Relaxed surfaces of AlMg7O7 (P4/mmm)

Miller indices refer to the conventional cell with roughly a = 3.0 Å, c = 17.2 Å. A slab's termination, or an adsorbate's site, needn't be the most stable one. Unless it was free, the lattice is the bulk crystal's, which may come from another functional.

A (001) slab (1 Al, 7 Mg and 7 O atoms), relaxed in r2SCAN with the first 8 atoms held:
15
Lattice="2.9714 0 0 0 2.9714 0 0 0 29.1071" pbc="T T F"
Mg 0 0 11.397
O 1.486 1.486 11.386
O 0 0 13.495
Mg 1.486 1.486 13.493
Mg 0 0 15.597
O 1.486 1.486 15.597
O 0 0 17.699
Mg 1.486 1.486 17.701
Al 0 0 7.099
O 0 0 9.292
Mg 1.486 1.486 9.257
Mg 0 0 19.807
O 1.486 1.486 19.799
O 0 0 21.926
Mg 1.486 1.486 21.886

A (112) slab (6 Al, 42 Mg and 42 O atoms), relaxed in r2SCAN:
90
Lattice="4.2022 0 0 0 17.3897 0 0 0 27.5831" pbc="T T F"
Mg 0 9.886 7.222
O 2.101 9.914 7.242
O 0 11.865 7.732
Mg 2.101 11.854 7.739
Mg 0 13.867 8.222
O 2.101 13.881 8.187
O 0 15.892 8.687
Mg 2.101 15.877 8.722
Al 0 7.134 8.776
Mg 0 0.495 9.229
O 2.101 0.512 9.201
O 0 9.118 9.194
Mg 2.101 9.236 9.173
O 0 2.515 9.715
Mg 2.101 2.485 9.739
Mg 0 11.348 9.748
O 2.101 11.322 9.75
Mg 0 4.49 10.126
O 2.101 4.509 10.243
Mg 2.101 13.354 10.237
O 0 13.359 10.252
Al 2.101 6.414 10.455
Mg 0 15.374 10.743
O 2.101 15.374 10.752
Mg 0 8.75 11.248
O 2.101 8.858 11.248
O 0 0.007 11.26
Mg 2.101 0.002 11.255
Mg 0 2.029 11.774
O 2.101 2.049 11.778
O 0 10.802 11.75
Mg 2.101 10.809 11.755
O 0 4.106 12.28
Mg 2.101 4.09 12.298
Mg 0 12.833 12.272
O 2.101 12.832 12.275
Al 0 6.096 12.713
O 0 14.859 12.779
Mg 2.101 14.855 12.779
Mg 2.101 8.196 13.183
O 0 8.226 13.254
Mg 0 16.885 13.289
O 2.101 16.888 13.287
O 0 1.543 13.79
Mg 2.101 1.52 13.805
Mg 0 10.284 13.778
O 2.101 10.262 13.793
O 2.101 3.579 14.33
O 0 12.306 14.296
Mg 2.101 12.309 14.295
Mg 0 3.609 14.4
Mg 0 14.339 14.804
O 2.101 14.336 14.804
Al 2.101 5.709 14.87
Mg 0 7.714 15.285
O 2.101 7.699 15.303
O 0 16.362 15.308
Mg 2.101 16.361 15.311
Mg 0 0.996 15.828
O 2.101 1.003 15.833
O 0 9.756 15.805
Mg 2.101 9.775 15.809
O 0 2.947 16.335
Mg 2.101 3.055 16.335
Mg 0 11.803 16.328
O 2.101 11.798 16.323
O 0 13.82 16.831
Mg 2.101 13.821 16.84
Al 0 5.39 17.128
O 0 7.296 17.34
Mg 0 15.841 17.346
O 2.101 15.836 17.331
Mg 2.101 7.314 17.457
O 0 0.482 17.833
Mg 2.101 0.456 17.835
Mg 0 9.319 17.845
O 2.101 9.289 17.868
Mg 0 2.569 18.41
O 2.101 2.686 18.389
O 0 11.293 18.382
Mg 2.101 11.31 18.354
Al 2.101 4.671 18.807
Mg 0 13.318 18.861
O 2.101 13.302 18.896
O 0 15.313 19.396
Mg 2.101 15.327 19.361
Mg 0 17.34 19.845
O 2.101 17.329 19.851
O 0 1.89 20.341
Mg 2.101 1.919 20.361

A (111) slab (5 Al, 35 Mg and 35 O atoms), relaxed in r2SCAN with the first 30 atoms held:
75
Lattice="4.2022 0 0 2.1011 17.0046 0 0 0 24.4871" pbc="T T F"
Mg 2.101 16.485 10.288
O 4.202 16.485 10.288
Mg 2.101 1.569 10.547
O 4.202 1.567 10.547
Mg 4.202 3.649 10.806
O 2.101 3.66 10.808
O 4.202 5.721 11.065
Mg 2.101 5.782 11.072
Al 4.202 7.853 11.33
Mg 2.101 9.924 11.588
O 4.202 9.986 11.596
O 2.101 12.047 11.852
Mg 4.202 12.058 11.854
Mg 2.101 14.138 12.113
O 4.202 14.14 12.113
O 2.101 16.226 12.373
Mg 4.202 16.226 12.373
O 2.101 1.307 12.632
Mg 4.202 1.309 12.632
Mg 2.101 3.389 12.891
O 4.202 3.4 12.893
O 2.101 5.461 13.15
Mg 4.202 5.522 13.157
Al 2.101 7.594 13.415
O 2.101 9.726 13.681
Mg 4.202 9.665 13.673
Mg 2.101 11.798 13.939
O 4.202 11.787 13.937
O 2.101 13.88 14.198
Mg 4.202 13.878 14.198
Al 4.202 8.483 7.288
O 4.202 10.401 7.518
Mg 2.101 10.526 7.565
O 2.101 12.587 7.653
Mg 4.202 12.623 7.724
O 4.202 14.674 7.919
Mg 2.101 14.678 7.954
O 2.101 16.745 8.177
Mg 4.202 16.743 8.219
O 2.101 1.809 8.441
Mg 4.202 1.797 8.477
Mg 2.101 3.84 8.739
O 4.202 3.873 8.698
Mg 4.202 5.888 8.882
Al 2.101 7.829 8.942
O 2.101 5.934 8.989
Mg 4.202 10.27 9.58
O 2.101 10.381 9.584
Mg 2.101 12.367 9.796
O 4.202 12.358 9.775
O 2.101 14.417 10.029
Mg 4.202 14.422 10.033
O 4.202 15.943 14.442
Mg 2.101 15.958 14.455
Mg 2.101 1.026 14.711
O 4.202 1.008 14.691
O 2.101 3.085 14.937
Mg 4.202 3.09 14.964
O 4.202 5.167 15.218
Mg 2.101 5.199 15.344
Al 4.202 7.523 15.597
O 4.202 9.491 15.727
Mg 2.101 9.514 15.778
O 2.101 11.537 16.045
Mg 4.202 11.584 15.997
Mg 2.101 13.634 16.267
O 4.202 13.607 16.301
Mg 4.202 15.692 16.517
O 2.101 15.67 16.557
O 2.101 0.717 16.804
Mg 4.202 0.742 16.769
Mg 2.101 2.78 17.026
O 4.202 2.756 17.042
O 2.101 4.75 17.312
Mg 4.202 4.803 17.276

A (110) slab (5 Al, 35 Mg and 35 O atoms), relaxed in r2SCAN:
75
Lattice="4.2022 0 0 0 16.8743 0 0 0 22.7244" pbc="T T F"
O 2.101 0 7.143
O 0 2.094 7.148
Mg 2.101 6.276 7.143
Al 0 8.437 7.101
Mg 2.101 10.599 7.143
O 0 14.78 7.148
Mg 0 0 7.181
Mg 2.101 2.094 7.18
Mg 0 4.178 7.193
O 2.101 4.19 7.153
O 0 6.263 7.197
O 0 10.611 7.197
Mg 0 12.697 7.193
O 2.101 12.685 7.153
Mg 2.101 14.78 7.18
Al 2.101 8.437 9.24
O 0 0 9.268
Mg 2.101 0 9.26
Mg 0 2.096 9.262
O 2.101 2.099 9.271
O 0 4.201 9.281
Mg 2.101 4.193 9.264
Mg 0 6.329 9.251
O 2.101 6.303 9.272
Mg 0 10.546 9.251
O 2.101 10.571 9.272
O 0 12.673 9.281
Mg 2.101 12.681 9.264
Mg 0 14.778 9.262
O 2.101 14.775 9.271
Mg 0 0 11.362
O 2.101 0 11.362
O 0 2.099 11.362
Mg 2.101 2.099 11.362
Mg 0 4.193 11.362
O 2.101 4.216 11.362
O 0 6.315 11.362
Mg 2.101 6.34 11.362
Al 0 8.437 11.362
Mg 2.101 10.534 11.362
O 0 10.56 11.362
Mg 0 12.682 11.362
O 2.101 12.658 11.362
O 0 14.776 11.362
Mg 2.101 14.776 11.362
O 0 4.201 13.443
O 0 12.673 13.443
O 0 0 13.456
Mg 2.101 0 13.465
Mg 0 2.096 13.462
O 2.101 2.099 13.454
Mg 2.101 4.193 13.461
Mg 0 6.329 13.473
O 2.101 6.303 13.452
Al 2.101 8.437 13.485
Mg 0 10.546 13.473
O 2.101 10.571 13.452
Mg 2.101 12.681 13.461
Mg 0 14.778 13.462
O 2.101 14.775 13.454
Mg 0 0 15.543
Mg 2.101 2.094 15.544
Mg 0 4.178 15.531
O 0 6.263 15.527
O 0 10.611 15.527
Mg 0 12.697 15.531
Mg 2.101 14.78 15.544
O 2.101 0 15.582
O 0 2.094 15.576
O 2.101 4.19 15.571
Mg 2.101 6.276 15.582
Al 0 8.437 15.624
Mg 2.101 10.599 15.582
O 2.101 12.685 15.571
O 0 14.78 15.576

A (113) slab (6 Al, 42 Mg and 42 O atoms), relaxed in r2SCAN with the first 43 atoms held:
90
Lattice="4.2022 0 0 2.1011 18.0132 0 0 0 28.6054" pbc="T T F"
O 4.202 2.95 11.583
Mg 2.101 3.008 11.604
Mg 2.101 9.667 11.849
O 4.202 9.657 11.845
Mg 2.101 16.308 12.087
O 4.202 16.306 12.086
Al 4.202 4.963 12.334
O 2.101 11.633 12.583
Mg 4.202 11.631 12.582
Mg 2.101 0.258 12.82
O 4.202 0.269 12.824
Mg 2.101 6.918 13.065
O 4.202 6.976 13.086
Mg 2.101 13.602 13.319
O 4.202 13.602 13.319
O 2.101 2.215 13.551
Mg 4.202 2.272 13.572
O 2.101 8.921 13.813
Mg 4.202 8.932 13.817
O 2.101 15.571 14.054
Mg 4.202 15.573 14.055
Al 2.101 4.228 14.303
Mg 2.101 10.896 14.551
O 4.202 10.897 14.551
Mg 2.101 17.536 14.788
O 4.202 17.547 14.792
Mg 4.202 6.183 15.033
O 2.101 6.24 15.055
O 2.101 12.866 15.287
Mg 4.202 12.866 15.287
Mg 2.101 1.537 15.541
O 4.202 1.479 15.519
Mg 2.101 8.197 15.785
O 4.202 8.186 15.781
Mg 2.101 14.837 16.023
O 4.202 14.836 16.022
Al 4.202 3.492 16.271
O 2.101 10.162 16.52
Mg 4.202 10.16 16.519
O 2.101 16.812 16.76
Mg 4.202 16.801 16.757
Mg 2.101 5.448 17.001
O 4.202 5.505 17.023
Mg 4.202 9.34 7.238
O 2.101 9.358 7.221
Mg 2.101 11.227 7.966
O 4.202 11.235 7.957
Al 4.202 6.307 8.64
O 2.101 13.161 8.661
Mg 4.202 13.159 8.694
Mg 2.101 8.478 9.035
O 4.202 8.435 9.133
Mg 2.101 15.104 9.413
O 4.202 15.106 9.378
O 2.101 10.41 9.921
Mg 4.202 10.456 9.901
O 2.101 17.058 10.106
Mg 4.202 17.063 10.139
Al 2.101 5.786 10.338
Mg 2.101 12.401 10.632
O 4.202 12.388 10.643
O 2.101 1.006 10.858
Mg 4.202 0.998 10.865
O 2.101 7.671 11.117
Mg 4.202 7.721 11.118
O 2.101 14.347 11.367
Mg 4.202 14.359 11.358
Mg 2.101 12.108 17.247
O 4.202 12.113 17.235
O 2.101 0.838 17.541
Mg 4.202 0.749 17.59
O 2.101 7.439 17.75
Mg 4.202 7.456 17.737
O 2.101 14.065 17.96
Mg 4.202 14.062 17.973
Al 2.101 2.738 18.158
Mg 2.101 9.403 18.465
O 4.202 9.4 18.497
Mg 2.101 16.004 18.701
O 4.202 16.028 18.678
O 2.101 11.347 19.226
Mg 4.202 11.357 19.19
O 2.101 17.929 19.456
Mg 4.202 17.959 19.559
Mg 2.101 13.293 19.911
O 4.202 13.286 19.942
Mg 4.202 15.222 20.639
O 2.101 15.191 20.664
Mg 2.101 17.095 21.303
O 4.202 17.114 21.387
